Relaxed structures: P4/nmm TaMoN(001) on Pmmn Cu3Ge(001)

7 cells of TaMoN(001) on 3 of Cu3Ge(001), with [210] along [110]; the film is strained by +1.8% and −3.2% in the plane and +0.7% along its normal. The learned potential PET-MAD placed the film on the substrate, for up to three pairs of terminations. DFT then relaxed up to 6 Å on each side of the interface, with the rest of the substrate held and the rest of the film rigid, and the same atoms of each slab alone.

The interface (54 Cu, 18 Ge, 28 Mo, 28 N and 28 Ta atoms), relaxed in r2SCAN+rVV10:
156
Lattice="4.1576 5.2182 0 -8.3152 5.2182 0 0 0 40.96" pbc="T T F"
Cu -2.079 1.308 6.678
Cu -2.08 3.91 6.678
Cu 2.078 3.911 6.678
Cu -6.237 6.526 6.678
Cu -2.079 6.526 6.678
Cu -2.08 9.129 6.678
Ge -4.158 2.611 7.032
Ge -0.001 2.611 7.032
Ge -4.158 7.829 7.032
Cu 0.001 0.002 7.193
Cu -4.157 5.22 7.193
Cu 0.001 5.22 7.193
Cu -2.081 2.61 8.828
Cu 2.076 2.61 8.828
Ge -6.237 5.218 8.82
Ge -2.079 5.218 8.82
Ge 2.078 5.218 8.82
Cu -2.081 7.828 8.828
Cu -0.002 1.315 9.442
Cu -4.161 3.904 9.441
Cu -0.004 3.904 9.441
Cu -4.16 6.533 9.442
Cu -0.002 6.533 9.442
Cu -4.161 9.122 9.441
Cu -6.238 3.916 10.989
Cu -2.081 3.916 10.989
Cu 2.077 3.916 10.989
Cu -6.237 6.521 10.99
Cu -2.08 6.521 10.99
Cu 2.078 6.521 10.99
Cu 0 0 11.7
Ge -4.158 2.609 11.658
Ge 0 2.609 11.658
Cu -4.158 5.218 11.7
Cu 0 5.218 11.7
Ge -4.158 7.827 11.658
Cu -2.079 2.609 13.186
Cu 2.079 2.609 13.186
Ge -6.236 5.218 13.228
Ge -2.079 5.218 13.228
Ge 2.079 5.218 13.228
Cu -2.079 7.827 13.186
Cu -0.014 3.902 13.898
Cu -4.174 6.523 13.928
Cu 0.014 6.534 13.899
Cu -4.141 9.132 13.928
Cu 0.005 1.279 13.952
Cu -4.163 3.939 13.952
Cu 2.098 3.909 15.408
Cu -2.098 6.526 15.408
Cu -2.075 1.314 15.495
Cu -2.084 3.903 15.495
Cu -6.228 6.52 15.483
Cu -2.09 9.133 15.484
Cu 0 5.217 16.001
Ge -4.175 2.629 16.084
Ge 0.015 2.587 16.086
Cu -4.146 5.241 16.197
Ge -4.16 7.827 16.17
Cu -4.173 10.414 16.199
Cu 2.16 2.759 17.739
Ge -6.241 5.217 17.729
Cu -2.169 7.674 17.741
Ge -2.151 5.127 17.833
Ge 2.145 5.309 17.832
Cu -0.008 3.952 18.119
Cu 0 6.483 18.116
Cu 0.125 1.431 18.347
Cu -4.29 3.788 18.34
Cu -2.083 2.61 18.531
Cu -4.224 6.479 18.493
Cu -4.1 9.17 18.493
N 0.866 1.841 20.598
N -5.045 3.365 20.599
N -4.459 6.332 20.584
N -3.878 9.311 20.584
N -2.09 2.603 20.665
N 1.466 4.844 20.666
N -1.487 5.581 20.667
Ta -0.304 3.717 20.849
Ta -6.247 5.212 20.812
Ta 0.282 6.708 20.848
Ta -2.659 7.443 20.803
Ta -5.677 8.2 20.803
Ta -0.926 0.735 20.873
Ta -3.254 4.472 20.873
Mo 0.887 1.847 22.771
Mo -2.09 2.603 22.807
Mo -5.066 3.36 22.772
Mo 1.475 4.831 22.802
Mo -1.497 5.594 22.802
Mo -4.469 6.339 22.755
Mo -3.869 9.304 22.755
Mo -0.896 0.734 24.281
Mo -0.306 3.719 24.287
Mo -3.284 4.472 24.281
Mo -6.247 5.212 24.276
Mo 0.284 6.705 24.287
Mo -2.687 7.454 24.281
Mo -5.65 8.188 24.28
Ta 0.88 1.858 26.132
Ta -2.089 2.604 26.132
Ta -5.059 3.349 26.132
Ta 1.474 4.84 26.132
Ta -1.495 5.586 26.132
Ta -4.465 6.331 26.132
Ta -3.871 9.313 26.132
N -0.902 0.74 26.477
N -0.308 3.722 26.477
N -3.278 4.467 26.477
N -6.247 5.213 26.477
N 0.286 6.703 26.477
N -2.684 7.449 26.477
N -5.653 8.194 26.477
N 0.879 1.858 28.401
N -2.091 2.603 28.401
N -5.06 3.349 28.401
N 1.473 4.84 28.401
N -1.496 5.585 28.401
N -4.466 6.331 28.401
N -3.872 9.313 28.401
Ta -0.902 0.74 28.745
Ta -0.308 3.722 28.745
Ta -3.278 4.468 28.745
Ta -6.247 5.213 28.745
Ta 0.286 6.704 28.745
Ta -2.684 7.449 28.745
Ta -5.654 8.195 28.745
Mo 0.875 1.855 30.585
Mo -2.095 2.6 30.585
Mo -5.064 3.346 30.585
Mo 1.469 4.837 30.585
Mo -1.501 5.582 30.585
Mo -4.47 6.328 30.585
Mo -3.876 9.309 30.585
Mo -0.906 0.736 32.084
Mo -0.312 3.718 32.084
Mo -3.281 4.463 32.084
Mo -6.251 5.209 32.084
Mo 0.282 6.7 32.084
Mo -2.687 7.445 32.084
Mo -5.657 8.191 32.084
Ta 0.877 1.853 33.924
Ta -2.093 2.598 33.924
Ta -5.062 3.343 33.924
Ta 1.471 4.834 33.924
Ta -1.499 5.58 33.924
Ta -4.468 6.325 33.924
Ta -3.874 9.307 33.924
N -0.905 0.733 34.294
N -0.311 3.715 34.294
N -3.281 4.46 34.294
N -6.25 5.206 34.294
N 0.283 6.697 34.294
N -2.687 7.442 34.294
N -5.657 8.188 34.294

The strained slab of P4/nmm TaMoN(001) alone (28 Mo, 28 N and 28 Ta atoms), relaxed in r2SCAN+rVV10:
84
Lattice="4.1576 5.2182 0 -8.3152 5.2182 0 0 0 26.88" pbc="T T F"
N 0.879 1.858 6.546
N -2.091 2.603 6.546
N -5.061 3.349 6.546
N 1.473 4.84 6.546
N -1.497 5.585 6.546
N -4.466 6.33 6.546
N -3.873 9.312 6.546
Ta -0.903 0.74 6.943
Ta -0.309 3.721 6.943
Ta -3.279 4.467 6.943
Ta -6.248 5.212 6.943
Ta 0.285 6.703 6.943
Ta -2.685 7.449 6.943
Ta -5.654 8.194 6.943
Mo 0.879 1.858 8.759
Mo -2.091 2.603 8.759
Mo -5.061 3.349 8.759
Mo 1.473 4.84 8.759
Mo -1.497 5.585 8.759
Mo -4.467 6.33 8.759
Mo -3.873 9.312 8.759
Mo -0.903 0.74 10.288
Mo -0.309 3.722 10.288
Mo -3.279 4.467 10.288
Mo -6.248 5.212 10.288
Mo 0.285 6.703 10.288
Mo -2.685 7.449 10.288
Mo -5.654 8.194 10.288
Ta 0.879 1.858 12.134
Ta -2.091 2.603 12.134
Ta -5.061 3.349 12.134
Ta 1.473 4.84 12.134
Ta -1.497 5.585 12.134
Ta -4.467 6.33 12.134
Ta -3.873 9.312 12.134
N -0.903 0.739 12.479
N -0.309 3.721 12.479
N -3.279 4.467 12.479
N -6.249 5.212 12.479
N 0.285 6.703 12.479
N -2.685 7.448 12.479
N -5.655 8.194 12.479
N 0.878 1.858 14.402
N -2.092 2.603 14.402
N -5.062 3.348 14.402
N 1.472 4.839 14.402
N -1.498 5.585 14.402
N -4.468 6.33 14.402
N -3.874 9.312 14.402
Ta -0.903 0.74 14.747
Ta -0.31 3.722 14.747
Ta -3.279 4.467 14.747
Ta -6.249 5.213 14.747
Ta 0.284 6.703 14.747
Ta -2.685 7.449 14.747
Ta -5.655 8.194 14.747
Mo 0.874 1.854 16.586
Mo -2.096 2.6 16.586
Mo -5.066 3.345 16.586
Mo 1.468 4.836 16.586
Mo -1.502 5.582 16.586
Mo -4.472 6.327 16.586
Mo -3.878 9.309 16.586
Mo -0.907 0.736 18.086
Mo -0.313 3.718 18.086
Mo -3.283 4.463 18.086
Mo -6.253 5.208 18.086
Mo 0.281 6.699 18.086
Mo -2.689 7.445 18.086
Mo -5.659 8.19 18.086
Ta 0.875 1.852 19.925
Ta -2.094 2.597 19.925
Ta -5.064 3.343 19.925
Ta 1.47 4.834 19.925
Ta -1.5 5.579 19.925
Ta -4.47 6.325 19.925
Ta -3.876 9.306 19.925
N -0.906 0.733 20.296
N -0.312 3.715 20.296
N -3.282 4.46 20.296
N -6.252 5.205 20.296
N 0.281 6.696 20.296
N -2.688 7.442 20.296
N -5.658 8.187 20.296

The interface (54 Cu, 18 Ge, 28 Mo, 28 N and 28 Ta atoms), relaxed in r2SCAN+rVV10:
156
Lattice="4.1576 5.2182 0 -8.3152 5.2182 0 0 0 40.96" pbc="T T F"
Ge -6.237 5.219 6.583
Ge -2.079 5.219 6.583
Ge 2.078 5.219 6.583
Cu -2.079 2.61 6.68
Cu 2.078 2.61 6.68
Cu -2.079 7.828 6.68
Cu 0 1.285 7.264
Cu -4.158 3.938 7.266
Cu 0 3.938 7.266
Cu -4.157 6.503 7.264
Cu 0 6.503 7.264
Cu -4.158 9.156 7.266
Cu -6.237 3.937 8.815
Cu -2.079 3.937 8.815
Cu 2.078 3.937 8.815
Cu -6.237 6.503 8.815
Cu -2.079 6.503 8.815
Cu 2.078 6.503 8.815
Cu -0.002 0.004 9.518
Ge -4.156 2.612 9.475
Ge 0.001 2.612 9.475
Cu -4.159 5.222 9.518
Cu -0.002 5.222 9.518
Ge -4.156 7.83 9.475
Cu -2.078 2.609 10.993
Cu 2.079 2.609 10.993
Cu -2.078 7.827 10.993
Ge -6.236 5.217 11.073
Ge -2.078 5.217 11.073
Ge 2.08 5.217 11.073
Cu 0 1.298 11.747
Cu -4.158 3.92 11.747
Cu 0 3.92 11.747
Cu -4.158 6.516 11.747
Cu 0 6.516 11.747
Cu -4.158 9.138 11.747
Cu -2.079 1.311 13.225
Cu -2.079 3.907 13.225
Cu 2.079 3.907 13.225
Cu -6.236 6.529 13.225
Cu -2.079 6.529 13.225
Cu -2.079 9.125 13.225
Ge 0 2.609 13.925
Ge -4.163 7.838 13.93
Ge 0.006 7.817 13.93
Cu -4.158 5.218 13.957
Cu 0.013 5.222 13.981
Cu 4.144 5.215 13.982
Cu -2.045 2.612 15.5
Cu 2.045 2.608 15.502
Ge -6.251 5.232 15.525
Ge -2.064 5.206 15.524
Cu -2.079 7.829 15.519
Ge 2.078 5.219 15.601
Cu -4.139 3.884 16.126
Cu -4.175 6.556 16.124
Cu -0.007 1.299 16.224
Cu 0.006 3.919 16.222
Cu 0.038 6.489 16.254
Cu -4.197 9.168 16.254
Cu -2.024 6.511 17.748
Cu -2.135 9.145 17.748
Cu -2.061 1.398 17.817
Cu 2.061 3.826 17.817
Cu -2.002 3.984 17.863
Cu -6.314 6.456 17.863
Cu -4.158 5.221 18.204
Ge -4.175 2.695 18.291
Ge -4.141 7.744 18.292
Ge 0 2.611 18.427
Cu 4.059 5.189 18.529
Cu 0.097 5.251 18.526
N -0.003 2.621 20.7
N -5.937 4.106 20.748
N 3.57 4.863 20.651
N 0.582 5.598 20.651
N -2.383 6.355 20.748
N -2.966 3.369 20.776
N -5.354 7.092 20.776
Ta -1.797 1.502 20.899
Ta 1.792 3.741 20.899
Ta -1.231 4.516 20.928
Ta -7.089 5.945 20.929
Ta -0.605 7.484 20.938
Ta -3.558 8.196 20.937
Ta -4.16 5.231 20.951
Mo 3.556 4.868 22.844
Mo 0.597 5.593 22.844
Mo -0.002 2.621 22.854
Mo -2.967 3.354 22.9
Mo -5.945 4.116 22.899
Mo -2.375 6.345 22.899
Mo -5.352 7.106 22.9
Mo -1.783 1.498 24.367
Mo 1.778 3.745 24.367
Mo -1.182 4.48 24.373
Mo -4.16 5.23 24.38
Mo -7.138 5.981 24.372
Mo -0.594 7.459 24.376
Mo -3.568 8.219 24.376
Ta -0.002 2.622 26.225
Ta -2.972 3.367 26.225
Ta -5.941 4.112 26.225
Ta 3.562 4.858 26.225
Ta 0.592 5.603 26.225
Ta -2.378 6.349 26.225
Ta -5.347 7.094 26.225
N -1.784 1.503 26.57
N 1.78 3.74 26.57
N -1.19 4.485 26.57
N -4.16 5.231 26.57
N -7.13 5.976 26.57
N -0.596 7.467 26.57
N -3.566 8.212 26.57
N -0.003 2.622 28.494
N -2.973 3.367 28.494
N -5.942 4.112 28.494
N 3.561 4.858 28.494
N 0.591 5.603 28.494
N -2.379 6.349 28.494
N -5.348 7.094 28.494
Ta -1.784 1.504 28.839
Ta 1.779 3.74 28.839
Ta -1.19 4.486 28.839
Ta -4.16 5.231 28.839
Ta -7.13 5.976 28.839
Ta -0.596 7.467 28.839
Ta -3.566 8.213 28.839
Mo -0.007 2.618 30.678
Mo -2.977 3.364 30.678
Mo -5.947 4.109 30.678
Mo 3.557 4.855 30.678
Mo 0.587 5.6 30.678
Mo -2.383 6.346 30.678
Mo -5.353 7.091 30.678
Mo -1.788 1.5 32.178
Mo 1.776 3.736 32.178
Mo -1.194 4.481 32.178
Mo -4.164 5.227 32.178
Mo -7.133 5.972 32.178
Mo -0.6 7.463 32.178
Mo -3.57 8.209 32.178
Ta -0.005 2.616 34.017
Ta -2.975 3.361 34.017
Ta -5.945 4.107 34.017
Ta 3.558 4.852 34.017
Ta 0.589 5.598 34.017
Ta -2.381 6.343 34.017
Ta -5.351 7.089 34.017
N -1.787 1.497 34.387
N 1.776 3.733 34.387
N -1.193 4.478 34.387
N -4.163 5.224 34.387
N -7.133 5.969 34.387
N -0.599 7.46 34.387
N -3.569 8.206 34.387
